Relaxed structures: amorphous Zr42Al32Bi26 oxide

A learned potential made each cell by melting and quenching, and DFT then relaxed it at 0 K.

A cell of the glass, with its volume free (Al12Bi10O65Zr16), relaxed in r2SCAN+rVV10:
103
Lattice="11.1528 0 0 0 11.1528 0 0 0 11.1528" pbc="T T T"
Zr 7.586 3.242 0.056
O 1.203 6.88 0.18
Bi 5.42 8.182 0.287
Zr 1.832 1.875 0.403
O 0.55 3.77 0.383
O 6.604 1.599 0.661
Zr 2.16 5.079 0.66
O 5.794 4.035 0.801
O 3.147 9.311 0.764
O 4.036 5.922 0.975
O 3.61 0.893 1.087
O 0.21 9.38 1.16
O 5.501 10.258 1.192
O 8.645 10.324 1.32
O 0.345 0.986 1.423
O 8.438 6.778 1.563
Zr 4.636 2.68 1.726
Bi 10.728 7.28 1.846
Zr 7.092 0.177 2.019
O 8.049 3.899 2.034
O 2.451 2.988 2.061
Bi 10.08 2.602 2.268
Al 0.203 10.66 2.381
O 2.026 5.579 2.627
Al 8.308 5.489 2.745
O 5.491 7.766 2.687
Bi 3.911 10.032 2.803
Zr 3.995 6.271 3.026
O 1.776 10.399 3.102
O 5.609 1.558 3.157
O 4.392 4.095 3.207
O 8.396 1.368 3.282
O 9.983 5.352 3.314
O 3.039 8.115 3.468
O 6.873 10.205 3.827
O 0.503 2.559 3.93
O 0.177 8.207 3.902
O 10.536 11.023 3.935
Zr 2.339 3.747 3.975
O 7.317 6.053 4.084
Zr 6.892 8.057 4.187
Bi 6.951 2.924 4.324
Al 1.728 8.995 4.328
O 8.783 8.734 4.625
O 3.452 5.568 4.924
Zr 8.568 10.941 4.931
Al 10.37 4.983 4.976
O 0.978 4.946 5.147
Zr 0.786 1.033 5.246
O 2.674 2.101 5.15
Al 10.244 8.08 5.28
O 9.298 3.729 5.549
O 2.02 10.432 5.513
Al 2.065 6.214 5.725
O 7.34 1.389 5.763
O 1.925 7.942 5.816
O 6.011 7.815 5.919
O 10.112 6.449 5.995
Bi 4.118 0.701 6.236
O 9.998 0.868 6.186
O 6.103 3.675 6.51
O 0.455 2.621 6.733
Al 9.843 2.58 6.739
O 10.806 8.959 6.698
O 8.294 10.209 6.842
Bi 6.577 5.914 6.942
O 3.854 9.938 7.285
Zr 1.826 9.276 7.378
O 1.968 6.002 7.45
O 0.917 0.073 7.579
Zr 6.887 2.301 7.726
O 5.811 0.623 7.935
O 3.165 1.614 7.882
Zr 10 10.517 7.871
Bi 1.779 3.697 8.003
O 8.821 2.446 8.139
Bi 5.918 9.661 8.094
Bi 10.52 6.618 8.185
O 4.861 6.042 8.28
O 8.398 6.591 8.435
Al 3.191 6.561 8.571
Al 1.878 0.861 8.783
O 10.99 4.471 8.751
O 2.716 8.166 9.015
O 0.445 9.285 9.044
O 6.367 3.46 9.429
O 1.023 2.189 9.585
O 9.167 10.604 9.597
O 2.917 5.4 9.833
O 4.915 9.88 9.914
O 2.348 0 10.237
Al 10.419 3.612 10.26
Zr 4.902 4.755 10.275
O 6.333 6.168 10.548
O 9.068 4.796 10.572
Zr 8.254 6.665 10.568
O 7.368 8.638 10.571
O 9.855 7.985 10.747
Zr 1.419 8.808 10.729
Al 8.886 9.534 10.928
O 3.456 3.299 11.003
O 9.432 2.359 11.121
Al 3.943 10.728 11.085

A cell of the glass, with its volume free (Al12Bi10O65Zr16), relaxed in r2SCAN+rVV10:
103
Lattice="11.1698 0 0 0 11.1698 0 0 0 11.1698" pbc="T T T"
O 5.25 0.097 0.125
O 2.653 9.037 0.191
O 3.97 4.018 0.269
O 5.739 8.557 0.275
Zr 2.081 4.901 0.51
O 8.085 7.076 0.48
O 0.012 9.649 0.468
O 8.477 4.107 0.594
Al 7.292 5.484 0.715
Bi 6.687 1.419 0.941
O 8.114 9.962 0.95
Zr 9.776 11.067 0.962
Al 3.69 0.569 1.08
Al 7.26 8.475 1.182
O 0.178 3.328 1.273
Bi 10.689 7.113 1.304
Bi 4.088 8.244 1.692
O 4.652 1.899 1.847
O 6.003 5.234 1.874
O 2.016 0.959 1.962
O 1.4 6.239 1.998
O 9.629 1.532 2.241
O 2.484 3.8 2.324
O 3.825 10.329 2.258
Al 1.332 2.498 2.403
Zr 9.44 3.613 2.43
Zr 4.545 3.87 2.395
O 9.357 5.794 2.449
Bi 1.491 10.037 2.513
O 6.72 8.168 2.813
O 7.589 3.291 2.91
O 10.362 10.389 2.859
O 3.855 5.79 3.389
O 0.498 2.359 3.913
O 2.617 8.356 3.937
Zr 1.932 6.417 3.995
O 0.004 7.126 4.007
Zr 10.343 0.734 4.213
O 5.337 3.28 4.237
Al 9.813 6.071 4.152
O 10.153 4.352 4.339
Bi 5.879 5.942 4.268
Al 7.158 2.891 4.553
Bi 7.709 8.767 4.636
O 1.249 10.815 4.582
O 8.578 1.739 4.756
Bi 4.752 0.592 5.224
O 1.83 4.861 5.32
O 8.586 6.617 5.263
O 5.87 7.877 5.331
O 7.229 4.345 5.625
Zr 2.108 9.347 5.632
O 6.673 10.557 5.591
O 9.407 10.691 5.654
Zr 0.296 3.478 5.761
O 6.498 1.827 5.985
Al 7.931 0.635 6.054
O 4.627 5.185 6.089
O 11.018 1.568 6.241
O 1.916 7.292 6.291
O 3.831 10.068 6.328
O 4.043 1.967 6.776
Zr 5.499 3.51 6.816
O 0.385 9.318 6.774
O 10.164 4.494 6.992
Zr 8.34 5.425 7.018
Zr 2.888 5.466 7.124
Bi 5.506 8.623 7.392
Zr 10.597 11.055 7.382
O 1.485 3.783 7.573
O 8.536 0.802 7.712
Al 0.751 7.775 7.678
O 7.443 7.167 7.767
O 7.162 3.871 8.017
O 10.411 6.951 7.99
O 4.076 7.054 7.973
O 1.149 0.448 8.43
O 4.3 4.091 8.537
O 1.656 6.261 8.623
Bi 2.668 2.096 8.704
Zr 11.1 4.975 8.903
O 1.39 8.775 9.033
O 9.856 10.237 9.13
O 8.965 5.389 9.174
O 4.301 9.351 9.25
Al 8.319 11.151 9.246
Bi 8.78 7.656 9.341
O 7.008 9.997 9.296
O 10.138 3.195 9.594
Zr 3.036 7.772 9.658
Zr 8.079 3.512 9.815
Al 5.137 4.117 10.146
O 1.458 3.545 10.165
Zr 1.278 10.501 10.245
O 6.536 5.153 10.327
Al 5.573 9.898 10.291
O 6.186 2.64 10.378
O 8.407 1.161 10.573
O 2.781 0.613 10.666
Al 0.072 2.622 10.811
O 0.143 5.796 10.849
O 0.025 0.915 10.962
O 3.233 6.437 11.097

A cell of the glass, with its volume free (Al12Bi10O65Zr16), relaxed in r2SCAN+rVV10:
103
Lattice="11.2529 0 0 0 11.2529 0 0 0 11.2529" pbc="T T T"
O 8.757 8.936 0.199
Bi 8.701 11.233 0.163
O 1.427 2.9 0.628
Al 0.706 10.355 0.578
O 6.635 0.233 0.699
O 1.197 8.709 0.726
O 9.911 4.65 0.901
Zr 7.848 5.022 1.011
Al 5.32 10.46 1.138
O 1.612 0.124 1.644
Zr 2.865 1.723 1.609
Bi 10.155 8.013 1.699
O 5.626 8.879 1.81
O 10.619 10.178 1.788
O 7.45 3.267 1.962
Zr 0.211 3.833 2.02
O 10.167 2.264 2.336
O 4.37 0.016 2.444
O 7.364 6.214 2.531
O 3.917 2.844 2.916
Zr 11.145 0.556 3.013
O 1.732 4.861 2.967
Bi 3.053 9.129 2.953
O 1.283 2.141 3.179
O 8.879 0.306 3.261
O 8.652 8.273 3.3
Bi 5.65 4.398 3.433
O 10.532 5.371 3.353
Zr 6.376 8.069 3.43
Zr 8.355 2.274 3.567
O 0.083 7.791 3.667
O 4.926 6.614 3.756
Al 0.904 6.13 3.925
O 1.773 10.383 4.121
O 6.835 10.008 4.198
O 6.526 1.718 4.336
Zr 8.819 6.038 4.317
Zr 5.271 0.19 4.41
O 2.33 7.472 4.368
O 7.719 4.316 4.473
O 4.515 9.326 4.525
Zr 8.794 9.949 4.628
Bi 2.519 3.116 4.697
O 10.729 10.852 4.728
O 9.649 2.314 5.135
Zr 0.699 9.004 5.209
O 3.653 1.097 5.311
O 7.383 7.232 5.254
O 4.46 4.492 5.359
Zr 3.711 6.357 5.435
O 1.533 5.404 5.511
O 9.81 5.799 5.949
O 9.972 8.716 5.877
O 1.083 1.729 6.229
Zr 10.365 1.013 6.412
O 5.047 7.575 6.4
O 8.64 10.955 6.437
Al 4.523 9.251 6.506
O 2.715 9.356 6.479
O 5.509 10.712 6.542
Zr 2.34 0.239 6.641
Al 6.734 7.347 6.864
O 0.782 7.745 6.953
O 0.486 10.532 6.96
Bi 6.881 3.615 7.068
Al 1.179 6.002 7.11
O 2.856 6.505 7.506
Al 9.682 5.527 7.588
O 7.839 1.766 7.795
O 7.282 8.72 7.809
O 6.705 5.895 7.864
Al 2.473 8.25 7.935
Zr 7.11 11.046 7.878
Bi 10.556 9.012 8.025
O 8.759 4.148 8.185
O 0.089 5.226 8.208
O 10.392 1.461 8.361
O 4.11 8.932 8.426
O 2.851 0.423 8.524
O 9.483 6.956 8.648
O 5.674 3.482 8.821
Al 9.116 2.546 8.984
O 5.682 0.615 9.199
O 1.331 8.505 9.257
Bi 5.163 5.561 9.453
O 8.146 10.325 9.483
Al 4.063 0.22 9.764
Bi 0.877 1.943 9.769
Zr 7.956 8.084 9.777
O 10.485 3.339 9.994
Al 4.508 8.517 10.102
Zr 10.385 5.369 10.245
O 6.053 7.67 10.156
O 8.195 2.069 10.416
O 0.113 0.105 10.548
Bi 6.1 2.278 10.734
O 3.407 7.307 10.652
Al 1.709 7.601 10.738
O 8.577 6.318 10.82
O 4.358 10.086 10.902
O 0.679 6.214 10.991
O 3.686 1.393 11.05
O 6.196 4.802 11.156

A cell of the glass, with its volume free (Al12Bi10O63Zr15), relaxed in r2SCAN+rVV10:
100
Lattice="11.0012 0 0 0 11.0012 0 0 0 11.0012" pbc="T T T"
O 8.095 3.32 0.06
O 0.939 2.787 0.193
Bi 0.846 8.073 0.232
Bi 2.856 1.948 0.447
O 10.098 0.807 0.624
O 10.328 6.59 0.566
O 7.197 10.85 0.615
Zr 3.616 6.142 0.679
O 3.463 8.362 0.692
O 1.81 10.954 0.693
Zr 0.762 4.751 0.993
O 2.977 4.297 1.074
O 7.973 5.775 1.27
O 9.934 9.342 1.348
O 4.625 0.158 1.566
Al 8.221 4.101 1.631
O 9.964 3.715 1.778
Zr 8.536 7.593 1.901
O 1.581 6.375 2.006
Zr 3.187 9.867 2.019
Zr 0.185 10.945 2.117
O 1.271 8.988 2.316
Bi 6.48 0.817 2.547
O 4.067 6.545 2.684
O 1.138 3.789 2.887
O 6.836 7.64 2.945
O 7.286 3.561 2.981
O 1.949 0.489 3.239
O 10.29 1.277 3.404
Al 10.622 3.032 3.427
O 9.862 7.353 3.389
O 7.752 10.347 3.38
Al 2.468 6.378 3.526
Al 5.245 7.472 3.603
Al 0.319 8.257 3.626
O 4.445 9.099 3.57
Bi 2.861 3.103 4.017
O 10.874 9.9 4.171
O 5.318 0.651 4.588
Al 7.797 3.803 4.605
O 9.576 3.884 4.574
O 2.88 5.11 4.642
O 1.53 7.451 4.586
Zr 8.955 10.484 4.902
Al 4.448 10.17 4.997
O 1.024 2.51 5.074
Zr 1.105 0.309 5.207
O 4.939 6.731 5.209
O 2.743 10.189 5.377
O 6.857 2.798 5.677
Bi 9.656 6.013 5.777
O 7.732 5.049 5.958
O 9.137 8.821 5.978
O 10.116 0.834 6.148
Al 3.987 5.347 6.126
O 7.516 0.191 6.205
Al 6.069 1.27 6.155
O 3.982 3.495 6.182
O 5.084 9.301 6.39
Bi 2.328 8.294 6.755
O 10.964 4.821 6.948
Bi 6.32 7.459 6.87
Zr 0.14 2.762 7.014
O 0.629 9.807 6.984
O 4.639 0.758 7.149
O 1.753 1.166 7.058
O 2.709 5.943 7.243
Al 7.464 3.65 7.254
O 9.112 2.984 7.477
O 5.2 5.682 7.466
Zr 8.685 0.926 7.753
Zr 3.439 2.378 7.787
Zr 9.997 8.672 7.822
O 6.804 1.978 7.939
O 9.044 6.864 7.903
Al 4.745 10.084 8.027
O 0.671 7.42 8.111
O 1.708 3.487 8.157
O 3.001 9.737 8.414
Zr 1.253 5.473 8.471
O 8.628 9.985 8.58
O 5.514 8.438 8.667
O 10.749 1.457 8.757
O 7.116 4.534 8.751
Zr 1.352 10.925 8.752
Al 5.418 4.936 9.043
O 4.565 3.385 9.152
O 2.779 1.24 9.458
O 5.556 10.803 9.474
O 10.903 9.662 9.639
O 8.428 1.185 9.776
O 10.528 4.499 9.916
Bi 8.679 5.795 9.982
Bi 6.34 1.766 10.089
O 1.891 5.991 10.409
Zr 9.954 2.512 10.52
O 5.136 5.927 10.454
Bi 5.828 9.018 10.736
Zr 8.954 10.264 10.708
O 8.012 8.34 10.881

A cell of the glass, with its volume free (Al13Bi9O65Zr16), relaxed in r2SCAN+rVV10:
103
Lattice="10.9139 0 0 0 10.9139 0 0 0 10.9139" pbc="T T T"
Bi 5.908 1.932 0.049
Bi 4.834 5.459 0.063
O 3.936 8.819 0.076
O 2.05 6.931 0.278
Zr 2.995 10.734 0.348
O 9.24 3.575 0.601
O 8.021 1.319 0.758
O 8.586 7.209 0.864
O 5.047 10.862 0.869
Zr 2.368 2.904 1
O 6.44 4.307 1.145
Al 5.577 9.15 1.117
Zr 8.299 5.262 1.278
Bi 10.87 7.773 1.291
Al 2.941 7.926 1.447
O 1.807 9.358 1.45
Al 8.31 10.548 1.453
O 2.249 1.037 1.9
Al 8.908 2.39 1.984
O 4.311 2.554 2.025
O 1.653 4.361 2.17
O 9.554 9.358 2.243
O 6.992 9.532 2.155
O 4.645 8.055 2.27
O 4.332 5.211 2.508
O 10.652 2.549 2.559
O 9.824 5.401 2.739
O 8.75 0.774 2.924
O 7.965 3.629 2.949
O 7.29 6.354 2.933
O 2.203 7.116 2.903
Zr 5.815 3.563 3.06
Bi 0.246 0.464 3.171
Al 0.125 4.166 3.315
Al 2.649 5.421 3.317
Zr 8.135 8.23 3.338
Bi 3.844 1.238 3.813
Zr 5.286 6.715 3.756
O 6.317 1.733 3.904
O 1.34 4.853 4.462
O 4.11 3.221 4.566
O 6.213 4.852 4.615
Zr 8.399 5.168 4.59
O 6.437 8.081 4.645
O 1.753 0.926 4.659
Bi 2.316 8.66 4.734
Zr 7.904 0.758 4.812
O 9.86 3.794 4.802
O 3.728 5.998 4.768
O 9.125 7.111 4.857
O 0.271 9.439 4.924
O 8.308 9.623 5.037
O 10.087 0.976 5.25
Al 4.591 4.482 5.801
O 6.264 0.015 5.981
Al 0.779 0.19 6.115
Al 1.531 5.298 6.128
O 1.715 7.15 6.115
O 4.357 8.602 6.208
Zr 9.738 8.751 6.238
O 8.039 1.904 6.532
Zr 9.994 2.754 6.581
O 5.342 6.008 6.62
Zr 6.473 8.906 6.61
O 2.22 10.078 6.592
O 3.069 4.738 6.818
O 8.324 4.949 6.802
O 5.649 3.512 6.944
O 0.196 4.564 6.969
O 0.712 1.686 7.155
Zr 5.984 1.602 7.262
Zr 3.571 6.804 7.307
Al 3.802 9.966 7.404
O 10.681 10.144 7.382
O 4.06 0.879 7.513
O 10.019 7.385 7.717
O 8.236 9.572 7.848
O 7.161 7.411 7.881
Zr 6.563 5.314 8.061
Zr 9.843 5.479 8.252
O 5.446 9.641 8.272
O 1.865 6.372 8.487
O 3.308 8.593 8.497
Bi 2.392 1.993 8.603
O 9.635 3.216 8.651
Bi 1.068 8.762 8.694
Bi 8.841 0.366 9.029
O 6.81 1.211 9.033
O 4.857 6.657 9.001
O 5.744 4.15 9.533
Al 4.865 8.411 9.475
O 2.014 10.851 9.474
O 8.203 5.797 9.574
Zr 8.215 8.009 9.724
O 0.076 5.086 10.03
Al 1.754 5.668 10.058
Al 10.401 3.416 10.23
O 10.345 8.249 10.184
O 3.582 1.737 10.524
O 2.941 4.409 10.505
O 0.885 2.434 10.559
O 6.321 8.286 10.586
O 8.398 9.95 10.635

A cell of the glass, with its volume free (Al12Bi10O65Zr16), relaxed in r2SCAN+rVV10:
103
Lattice="11.1742 0 0 0 11.1742 0 0 0 11.1742" pbc="T T T"
O 0.696 8.169 0.121
Zr 0.537 10.422 0.28
O 5.545 0.975 0.587
Al 0.803 3.83 0.848
O 0.926 5.617 0.821
Bi 8.543 8.521 0.793
O 7.377 3.054 0.879
O 4.352 3.344 0.962
O 10.252 3.378 1.046
O 3.894 9.376 1.171
O 9.913 10.069 1.195
Zr 5.698 10.24 1.212
Bi 8.658 5.039 1.44
O 0.765 0.61 1.727
Zr 5.803 2.466 2.118
Zr 0.438 7.472 2.164
O 1.731 3.365 2.264
O 6.898 8.921 2.252
O 1.334 9.361 2.257
O 8.872 0.968 2.429
Al 9.774 2.471 2.527
Bi 3.52 4.793 2.656
O 10.036 6.273 2.666
O 6.076 0.23 2.94
O 5.876 4.382 2.948
O 4.447 7.527 3.006
O 8.938 3.848 3.233
Zr 10.591 10.687 3.165
Zr 1.972 1.536 3.293
O 1.944 6.928 3.261
Zr 3.082 8.998 3.308
O 10.302 8.629 3.431
O 3.877 2.663 3.485
O 7.564 6.284 3.45
O 3.481 11.077 3.54
O 11.019 1.942 3.611
Al 7.728 0.62 3.799
O 6.992 2.251 3.945
Zr 6.221 7.737 3.865
Al 5.092 0.008 4.523
Zr 7.307 4.2 4.469
Zr 9.317 7.052 4.534
O 0.983 10.948 4.453
O 9.179 10.968 4.609
O 2.963 5.013 4.807
O 4.933 9.393 4.814
O 7.862 8.485 4.924
Al 1.94 6.539 5.032
O 1.879 2.179 5.246
O 2.339 8.511 5.223
O 0.097 6.656 5.308
O 6.879 11.043 5.308
Zr 3.735 3.082 5.594
O 4.727 1.318 5.683
O 8.496 5.468 5.672
O 5.672 6.928 5.751
Bi 10.871 2.159 5.861
O 5.627 4.109 5.856
Al 8.405 9.902 5.865
O 8.299 2.909 6.23
Zr 1.645 10.244 6.252
O 9.845 8.837 6.533
Al 5.823 5.549 6.828
O 2.098 6.519 6.822
Bi 4.657 8.508 6.839
Bi 6.874 1.382 6.962
O 0.28 0.364 7.138
O 10.939 3.971 7.092
Zr 0.162 7.264 7.271
O 8.554 11.029 7.341
O 3.019 10.975 7.428
O 2.935 3.432 7.458
Zr 9.019 4.404 7.521
O 0.886 9.078 7.828
O 6.427 9.108 7.804
O 4.54 6.001 7.968
O 9.634 6.383 7.957
O 7.023 5.266 8.069
Zr 10.188 10.212 8.234
Zr 2.627 5.191 8.267
Bi 1.969 1.239 8.833
O 1.012 6.292 9.056
O 8.821 3.398 9.245
O 6.736 1.354 9.319
Al 9.007 7.127 9.378
O 9.649 8.746 9.523
Al 6.339 8.913 9.563
O 3.927 1.95 9.668
O 10.807 0.126 9.855
Bi 5.776 5.709 9.871
O 7.395 7.4 9.911
O 4.969 10.262 9.946
Al 5.23 0.86 10.036
O 5.027 7.734 10.046
O 3.573 4.919 10.055
Bi 3.225 8.934 10.334
O 2.247 10.924 10.419
Bi 8.443 1.851 10.574
O 1.643 3.107 10.649
Al 0.35 6.539 10.625
Al 3.391 3.293 10.712
O 9.79 6.28 10.717
O 7.179 9.809 10.947
